Relaxed structures: Pm-3m SrTiO3(100) on F-43m ZnTe(100)

5 cells of SrTiO3(100) on 4 of ZnTe(100), with [02-1] along [01-1]; the film is strained by −1.4% and −1.4% in the plane and +1.1% along its normal. The learned potential PET-MAD placed the film on the substrate, for up to three pairs of terminations. DFT then relaxed up to 6 Å on each side of the interface, with the rest of the substrate held and the rest of the film rigid, and the same atoms of each slab alone.

The strained slab of Pm-3m SrTiO3(100) alone (75 O, 25 Sr and 25 Ti atoms), relaxed in r2SCAN+rVV10:
125
Lattice="0 8.606 0 -8.606 0 0 0 0 30.72" pbc="T T F"
O -1.27 0.383 6.512
O -6.436 2.104 6.512
O -2.993 3.824 6.512
O -8.157 5.547 6.512
O -4.715 7.267 6.511
Sr -3.854 1.245 6.704
Sr -0.413 2.965 6.704
Sr -5.577 4.687 6.703
Sr -2.132 6.408 6.704
Sr -7.298 8.13 6.703
Ti -1.273 0.384 8.439
Ti -6.436 2.105 8.437
Ti -2.994 3.826 8.437
Ti -8.158 5.547 8.438
Ti -4.715 7.269 8.436
O -5.575 0.383 8.48
O -8.157 1.243 8.481
O -2.133 2.104 8.48
O -4.715 2.965 8.48
O -7.296 3.825 8.48
O -1.272 4.685 8.48
O -3.854 5.546 8.48
O -6.436 6.407 8.48
O -0.412 7.267 8.481
O -2.993 8.128 8.479
O -1.273 0.383 10.454
Sr -3.854 1.244 10.493
O -6.436 2.104 10.454
Sr -0.411 2.966 10.493
O -2.993 3.826 10.454
Sr -5.575 4.687 10.493
O -8.157 5.546 10.454
Sr -2.133 6.408 10.492
O -4.714 7.268 10.454
Sr -7.295 8.129 10.492
O -5.575 0.384 12.413
Ti -1.272 0.384 12.413
O -8.157 1.244 12.413
Ti -6.436 2.105 12.413
O -2.133 2.105 12.413
O -4.715 2.965 12.413
O -7.296 3.826 12.413
Ti -2.993 3.826 12.413
O -1.272 4.687 12.413
Ti -8.157 5.547 12.413
O -3.854 5.547 12.413
O -6.436 6.408 12.413
Ti -4.715 7.268 12.413
O -0.412 7.268 12.413
O -2.993 8.129 12.413
O -1.272 0.384 14.385
Sr -3.854 1.244 14.385
O -6.436 2.105 14.385
Sr -0.412 2.965 14.385
O -2.993 3.826 14.385
Sr -5.575 4.687 14.385
O -8.157 5.547 14.385
Sr -2.133 6.408 14.385
O -4.715 7.268 14.385
Sr -7.296 8.129 14.385
O -5.575 0.384 16.356
Ti -1.272 0.384 16.356
O -8.157 1.244 16.356
Ti -6.436 2.105 16.356
O -2.133 2.105 16.356
O -4.715 2.965 16.356
O -7.296 3.826 16.356
Ti -2.993 3.826 16.356
O -1.272 4.687 16.356
Ti -8.157 5.547 16.356
O -3.854 5.547 16.356
O -6.436 6.408 16.356
Ti -4.715 7.268 16.356
O -0.412 7.268 16.356
O -2.993 8.129 16.356
O -1.272 0.384 18.328
Sr -3.854 1.244 18.328
O -6.436 2.105 18.328
Sr -0.412 2.965 18.328
O -2.993 3.826 18.328
Sr -5.575 4.687 18.328
O -8.157 5.547 18.328
Sr -2.133 6.408 18.328
O -4.715 7.268 18.328
Sr -7.296 8.129 18.328
O -5.571 0.386 20.285
Ti -1.279 0.379 20.265
O -8.154 1.246 20.286
Ti -6.443 2.101 20.265
O -2.128 2.107 20.285
O -4.711 2.967 20.286
O -7.292 3.828 20.285
Ti -3 3.822 20.265
O -1.269 4.688 20.286
Ti -8.164 5.543 20.265
O -3.85 5.55 20.285
O -6.432 6.409 20.286
Ti -4.721 7.264 20.265
O -0.407 7.271 20.285
O -2.99 8.13 20.286
O -1.269 0.383 22.249
O -6.433 2.105 22.249
O -2.99 3.826 22.249
O -8.154 5.547 22.249
O -4.711 7.268 22.249
Sr -3.856 1.244 22.346
Sr -0.413 2.965 22.346
Sr -5.577 4.686 22.346
Sr -2.135 6.407 22.346
Sr -7.298 8.128 22.346
Ti -1.281 0.383 24.101
Ti -6.444 2.104 24.101
Ti -3.002 3.825 24.101
Ti -8.166 5.546 24.101
Ti -4.723 7.267 24.101
O -5.565 0.384 24.203
O -8.146 1.244 24.203
O -2.123 2.106 24.203
O -4.704 2.966 24.203
O -7.286 3.827 24.203
O -1.261 4.687 24.203
O -3.844 5.548 24.203
O -6.425 6.408 24.203
O -0.401 7.269 24.203
O -2.983 8.129 24.203

The interface (75 O, 25 Sr, 24 Te, 25 Ti and 24 Zn atoms), relaxed in r2SCAN+rVV10:
173
Lattice="0 8.606 0 -8.606 0 0 0 0 50.4" pbc="T T F"
Zn -0.003 0.005 7.237
Zn -4.306 4.308 7.237
Te -4.299 1.874 7.281
Te -8.604 2.439 7.284
Te -8.602 6.177 7.281
Te -4.301 6.742 7.284
Zn -6.45 2.152 8.874
Zn -2.15 2.154 8.875
Zn -6.452 6.457 8.875
Zn -2.147 6.455 8.874
Te -6.468 0.002 10.411
Te -2.138 0 10.411
Te -6.441 4.303 10.411
Te -2.165 4.304 10.411
Zn -4.303 0 11.936
Zn 0 0 11.936
Zn -4.303 4.303 11.936
Zn 0 4.303 11.936
Te -4.303 2.151 13.457
Te 0 2.151 13.457
Te -4.303 6.455 13.457
Te 0 6.455 13.457
Zn -6.455 2.151 14.979
Zn -2.151 2.151 14.979
Zn -6.455 6.455 14.979
Zn -2.151 6.455 14.979
Te -6.455 0 16.5
Te -2.151 0 16.5
Te -6.455 4.303 16.5
Te -2.151 4.303 16.5
Zn -4.303 0 18.021
Zn 0 0 18.021
Zn -4.303 4.303 18.021
Zn 0 4.303 18.021
Te -4.291 2.146 19.542
Te -0.015 2.158 19.539
Te -8.548 6.445 19.533
Te -4.369 6.466 19.533
Zn -2.156 6.449 20.933
Zn -6.459 2.168 21.039
Zn -2.149 2.149 21.111
Zn -6.458 6.468 21.2
Te -2.717 4.394 22.513
Te -1.599 8.498 22.521
Te -6.221 0.093 22.621
Te -6.708 4.243 22.628
Zn -0.519 4.466 23.69
Zn -3.806 8.502 23.687
O -3.819 1.29 25.263
O -0.494 3.086 25.274
O -8.293 5.605 25.267
O -4.67 7.383 25.282
Ti -5.749 0.385 25.501
Ti -7.195 3.874 25.498
O -2.185 6.494 25.526
Ti -2.153 2.139 25.562
O -6.468 2.173 25.596
Ti -3.852 5.565 25.589
Ti -0.505 7.319 25.57
O -1.26 0.47 25.725
O -3.067 3.904 25.73
O -5.621 4.811 25.731
O -7.332 8.147 25.742
O -5.48 0.426 27.426
Sr -8.193 1.321 27.423
O -2.173 2.176 27.435
Sr -4.744 2.992 27.411
O -7.463 3.923 27.423
Sr -1.297 4.731 27.388
Sr -6.481 6.458 27.445
Sr -3.041 8.199 27.383
O -3.887 5.772 27.46
O -0.465 7.177 27.453
Ti -5.605 0.437 29.405
O -1.309 0.441 29.376
O -3.885 1.316 29.436
O -6.475 2.169 29.372
Ti -2.17 2.164 29.429
O -0.458 3.024 29.434
Ti -7.338 3.889 29.405
O -3.033 3.899 29.378
O -5.61 4.735 29.363
Ti -3.886 5.616 29.421
Ti -0.456 7.316 29.419
O -7.34 8.209 29.358
O -8.177 5.615 29.464
O -2.172 6.473 29.456
O -4.773 7.33 29.467
O -5.614 0.447 31.369
Sr -8.195 1.307 31.369
O -2.171 2.168 31.369
Sr -4.753 3.028 31.369
O -7.335 3.889 31.369
Sr -1.31 4.75 31.369
O -3.892 5.61 31.369
Sr -6.474 6.471 31.369
O -0.45 7.331 31.369
Sr -3.032 8.192 31.369
Ti -5.614 0.447 33.341
O -1.31 0.447 33.341
O -3.892 1.307 33.341
O -6.474 2.168 33.341
Ti -2.171 2.168 33.341
O -0.45 3.028 33.341
Ti -7.335 3.889 33.341
O -3.032 3.889 33.341
O -5.614 4.75 33.341
O -8.195 5.61 33.341
Ti -3.892 5.61 33.341
O -2.171 6.471 33.341
O -4.753 7.331 33.341
Ti -0.45 7.331 33.341
O -7.335 8.192 33.341
O -5.614 0.447 35.313
Sr -8.195 1.307 35.313
O -2.171 2.168 35.313
Sr -4.753 3.028 35.313
O -7.335 3.889 35.313
Sr -1.31 4.75 35.313
O -3.892 5.61 35.313
Sr -6.474 6.471 35.313
O -0.45 7.331 35.313
Sr -3.032 8.192 35.313
Ti -5.614 0.447 37.285
O -1.31 0.447 37.285
O -3.892 1.307 37.285
O -6.474 2.168 37.285
Ti -2.171 2.168 37.285
O -0.45 3.028 37.285
Ti -7.335 3.889 37.285
O -3.032 3.889 37.285
O -5.614 4.75 37.285
O -8.195 5.61 37.285
Ti -3.892 5.61 37.285
O -2.171 6.471 37.285
O -4.753 7.331 37.285
Ti -0.45 7.331 37.285
O -7.335 8.192 37.285
O -5.615 0.445 39.237
Sr -8.19 1.309 39.201
O -2.172 2.166 39.237
Sr -4.748 3.03 39.201
O -7.336 3.887 39.237
Sr -1.306 4.752 39.201
O -3.894 5.608 39.237
Sr -6.469 6.473 39.201
O -0.451 7.33 39.237
Sr -3.027 8.194 39.201
O -1.313 0.444 41.218
O -3.893 1.305 41.217
O -6.477 2.165 41.218
O -0.45 3.026 41.217
O -3.035 3.886 41.218
O -5.614 4.747 41.217
O -8.198 5.607 41.218
O -2.171 6.468 41.217
O -4.756 7.329 41.218
O -7.335 8.189 41.217
Ti -5.608 0.45 41.26
Ti -2.166 2.171 41.26
Ti -7.329 3.893 41.26
Ti -3.887 5.614 41.26
Ti -0.445 7.335 41.26
Sr -8.189 1.311 42.991
Sr -4.747 3.033 42.991
Sr -1.304 4.754 42.991
Sr -6.468 6.475 42.991
Sr -3.026 8.196 42.991
O -5.616 0.443 43.182
O -2.174 2.164 43.182
O -7.337 3.885 43.182
O -3.895 5.606 43.182
O -0.452 7.328 43.182

The strained slab of Pm-3m SrTiO3(100) alone (75 O, 25 Sr and 25 Ti atoms), relaxed in r2SCAN+rVV10:
125
Lattice="0 8.606 0 -8.606 0 0 0 0 30.72" pbc="T T F"
O -1.31 0.426 6.52
O -3.889 1.284 6.524
O -6.473 2.147 6.52
O -0.447 3.005 6.523
O -3.031 3.868 6.52
O -5.61 4.726 6.524
O -8.194 5.589 6.521
O -2.168 6.447 6.523
O -4.752 7.31 6.52
O -7.332 8.168 6.523
Ti -5.62 0.479 6.611
Ti -2.177 2.201 6.611
Ti -7.341 3.922 6.611
Ti -3.898 5.643 6.611
Ti -0.456 7.364 6.611
Sr -8.199 1.319 8.358
Sr -4.757 3.04 8.358
Sr -1.314 4.762 8.358
Sr -6.478 6.483 8.358
Sr -3.035 8.204 8.358
O -5.614 0.444 8.464
O -2.171 2.166 8.464
O -7.336 3.886 8.464
O -3.893 5.608 8.464
O -0.451 7.329 8.464
O -1.312 0.447 10.437
Ti -5.618 0.457 10.45
O -3.892 1.306 10.437
O -6.475 2.168 10.437
Ti -2.176 2.178 10.45
O -0.45 3.027 10.438
Ti -7.339 3.899 10.45
O -3.033 3.889 10.437
O -5.613 4.748 10.437
O -8.197 5.611 10.437
Ti -3.897 5.62 10.449
O -2.171 6.469 10.438
O -4.754 7.332 10.437
Ti -0.455 7.341 10.45
O -7.335 8.19 10.438
O -5.616 0.45 12.393
Sr -8.198 1.311 12.393
O -2.174 2.171 12.393
Sr -4.755 3.032 12.393
O -7.337 3.893 12.393
Sr -1.313 4.753 12.393
O -3.895 5.614 12.393
Sr -6.477 6.474 12.393
O -0.452 7.335 12.393
Sr -3.034 8.196 12.393
Ti -5.616 0.45 14.364
O -1.313 0.45 14.364
O -3.895 1.311 14.364
O -6.477 2.171 14.364
Ti -2.174 2.171 14.364
O -0.452 3.032 14.364
Ti -7.337 3.893 14.364
O -3.034 3.893 14.364
O -5.616 4.753 14.364
O -8.198 5.614 14.364
Ti -3.895 5.614 14.364
O -2.174 6.474 14.364
O -4.755 7.335 14.364
Ti -0.452 7.335 14.364
O -7.337 8.196 14.364
O -5.616 0.45 16.336
Sr -8.198 1.311 16.336
O -2.174 2.171 16.336
Sr -4.755 3.032 16.336
O -7.337 3.893 16.336
Sr -1.313 4.753 16.336
O -3.895 5.614 16.336
Sr -6.477 6.474 16.336
O -0.452 7.335 16.336
Sr -3.034 8.196 16.336
Ti -5.616 0.45 18.308
O -1.313 0.45 18.308
O -3.895 1.311 18.308
O -6.477 2.171 18.308
Ti -2.174 2.171 18.308
O -0.452 3.032 18.308
Ti -7.337 3.893 18.308
O -3.034 3.893 18.308
O -5.616 4.753 18.308
O -8.198 5.614 18.308
Ti -3.895 5.614 18.308
O -2.174 6.474 18.308
O -4.755 7.335 18.308
Ti -0.452 7.335 18.308
O -7.337 8.196 18.308
Sr -8.193 1.313 20.224
Sr -4.75 3.034 20.224
Sr -1.308 4.755 20.224
Sr -6.472 6.476 20.224
Sr -3.029 8.197 20.224
O -5.617 0.448 20.26
O -2.175 2.17 20.26
O -7.339 3.891 20.26
O -3.896 5.612 20.26
O -0.454 7.333 20.26
O -1.316 0.447 22.241
O -3.895 1.308 22.241
O -6.479 2.168 22.241
O -0.453 3.029 22.241
O -3.037 3.89 22.241
O -5.616 4.75 22.241
O -8.201 5.611 22.241
O -2.174 6.472 22.241
O -4.758 7.332 22.241
O -7.337 8.193 22.241
Ti -5.611 0.454 22.283
Ti -2.168 2.175 22.283
Ti -7.332 3.896 22.283
Ti -3.889 5.617 22.283
Ti -0.447 7.338 22.283
Sr -8.192 1.315 24.015
Sr -4.749 3.036 24.015
Sr -1.307 4.757 24.015
Sr -6.471 6.479 24.015
Sr -3.028 8.2 24.015
O -5.618 0.446 24.205
O -2.176 2.167 24.205
O -7.34 3.889 24.205
O -3.897 5.61 24.205
O -0.455 7.331 24.205

The interface (75 O, 25 Sr, 24 Te, 25 Ti and 24 Zn atoms), relaxed in r2SCAN+rVV10:
173
Lattice="0 8.606 0 -8.606 0 0 0 0 53.76" pbc="T T F"
Te -4.298 2.135 7.214
Te -8.601 6.438 7.214
Zn -5.872 2.158 9.141
Zn -2.727 2.161 9.146
Zn -7.03 6.464 9.146
Zn -1.569 6.461 9.141
Te -6.455 0.009 10.537
Te -2.15 0.004 10.535
Te -6.453 4.307 10.535
Te -2.152 4.312 10.537
Zn 0 0.021 12.075
Zn -8.605 4.281 12.072
Zn -4.303 4.324 12.075
Zn -4.302 8.584 12.072
Te -4.303 2.151 13.586
Te 0 2.151 13.586
Te -4.303 6.455 13.586
Te 0 6.455 13.586
Zn -6.455 2.151 15.108
Zn -2.151 2.151 15.108
Zn -6.455 6.455 15.108
Zn -2.151 6.455 15.108
Te -6.455 0 16.629
Te -2.151 0 16.629
Te -6.455 4.303 16.629
Te -2.151 4.303 16.629
Zn -4.303 0 18.151
Zn 0 0 18.151
Zn -4.303 4.303 18.151
Zn 0 4.303 18.151
Te -4.303 2.151 19.672
Te 0 2.151 19.672
Te -4.303 6.455 19.672
Te 0 6.455 19.672
Zn -2.175 2.14 21.207
Zn -6.432 2.161 21.174
Zn -6.473 6.468 21.17
Zn -2.123 6.465 21.221
Te -6.523 0.012 22.684
Te -6.397 4.32 22.676
Te -2.181 0.014 22.806
Te -2.099 4.293 22.771
Zn -0.023 0.748 24.149
Zn -8.51 3.66 24.089
Zn -4.264 4.915 24.115
Zn -4.414 8.038 24.096
Te -4.601 6.478 26.042
Te -8.021 2.236 26.105
O -7.149 2.574 28.841
O -2.038 0.83 28.87
O -3.737 4.253 28.859
O -0.289 6.017 28.857
O -5.466 7.764 28.862
Sr -4.601 1.702 29.025
Sr -1.173 3.424 29.016
Sr -6.326 5.143 29.017
Sr -2.846 6.876 29.025
Sr -8.037 8.572 29.032
O -6.322 0.846 30.827
Ti -2.017 0.845 30.772
O -0.291 1.707 30.802
Ti -7.179 2.564 30.796
O -2.875 2.564 30.835
O -5.461 3.427 30.829
O -8.041 4.282 30.812
Ti -3.737 4.286 30.767
O -2.015 5.148 30.817
O -4.596 6.008 30.802
Ti -0.291 6.005 30.775
O -7.174 6.863 30.823
Ti -5.452 7.728 30.778
O -1.145 7.73 30.832
O -3.736 8.587 30.84
O -2.005 0.847 32.805
Sr -4.588 1.705 32.824
O -7.184 2.567 32.793
Sr -1.161 3.428 32.824
O -3.737 4.293 32.801
Sr -6.313 5.151 32.824
O -0.29 6.002 32.799
Sr -2.872 6.868 32.824
O -5.458 7.725 32.8
Sr -8.041 8.585 32.825
O -6.316 0.844 34.752
Ti -2.013 0.844 34.752
O -0.292 1.705 34.752
Ti -7.177 2.566 34.752
O -2.874 2.566 34.752
O -5.456 3.426 34.752
O -8.038 4.287 34.752
Ti -3.735 4.287 34.752
O -2.013 5.147 34.752
O -4.595 6.008 34.752
Ti -0.292 6.008 34.752
O -7.177 6.869 34.752
Ti -5.456 7.729 34.752
O -1.153 7.729 34.752
O -3.735 8.59 34.752
O -2.013 0.844 36.724
Sr -4.595 1.705 36.724
O -7.177 2.566 36.724
Sr -1.153 3.426 36.724
O -3.735 4.287 36.724
Sr -6.316 5.147 36.724
O -0.292 6.008 36.724
Sr -2.874 6.869 36.724
O -5.456 7.729 36.724
Sr -8.038 8.59 36.724
O -6.316 0.844 38.696
Ti -2.013 0.844 38.696
O -0.292 1.705 38.696
Ti -7.177 2.566 38.696
O -2.874 2.566 38.696
O -5.456 3.426 38.696
O -8.038 4.287 38.696
Ti -3.735 4.287 38.696
O -2.013 5.147 38.696
O -4.595 6.008 38.696
Ti -0.292 6.008 38.696
O -7.177 6.869 38.696
Ti -5.456 7.729 38.696
O -1.153 7.729 38.696
O -3.735 8.59 38.696
O -2.013 0.844 40.668
Sr -4.595 1.705 40.668
O -7.177 2.566 40.668
Sr -1.153 3.426 40.668
O -3.735 4.287 40.668
Sr -6.316 5.147 40.668
O -0.292 6.008 40.668
Sr -2.874 6.869 40.668
O -5.456 7.729 40.668
Sr -8.038 8.59 40.668
O -6.312 0.847 42.624
Ti -2.02 0.84 42.604
O -0.289 1.706 42.625
Ti -7.184 2.561 42.604
O -2.87 2.568 42.624
O -5.453 3.428 42.625
O -8.033 4.289 42.624
Ti -3.742 4.283 42.604
O -2.01 5.149 42.625
O -4.591 6.01 42.624
Ti -0.299 6.004 42.604
O -7.174 6.87 42.625
Ti -5.463 7.725 42.604
O -1.149 7.732 42.624
O -3.731 8.591 42.625
O -2.01 0.844 44.589
O -7.174 2.565 44.589
O -3.732 4.287 44.589
O -0.289 6.008 44.589
O -5.453 7.729 44.589
Sr -4.597 1.704 44.685
Sr -1.155 3.425 44.685
Sr -6.318 5.147 44.685
Sr -2.876 6.868 44.685
Sr -8.04 8.589 44.685
Ti -2.022 0.843 46.441
Ti -7.186 2.565 46.441
Ti -3.743 4.286 46.441
Ti -0.301 6.007 46.441
Ti -5.465 7.728 46.441
O -6.306 0.845 46.542
O -0.281 1.705 46.542
O -2.864 2.566 46.542
O -5.445 3.426 46.542
O -8.027 4.287 46.542
O -2.002 5.148 46.542
O -4.585 6.009 46.542
O -7.166 6.869 46.542
O -1.143 7.73 46.542
O -3.724 8.59 46.542
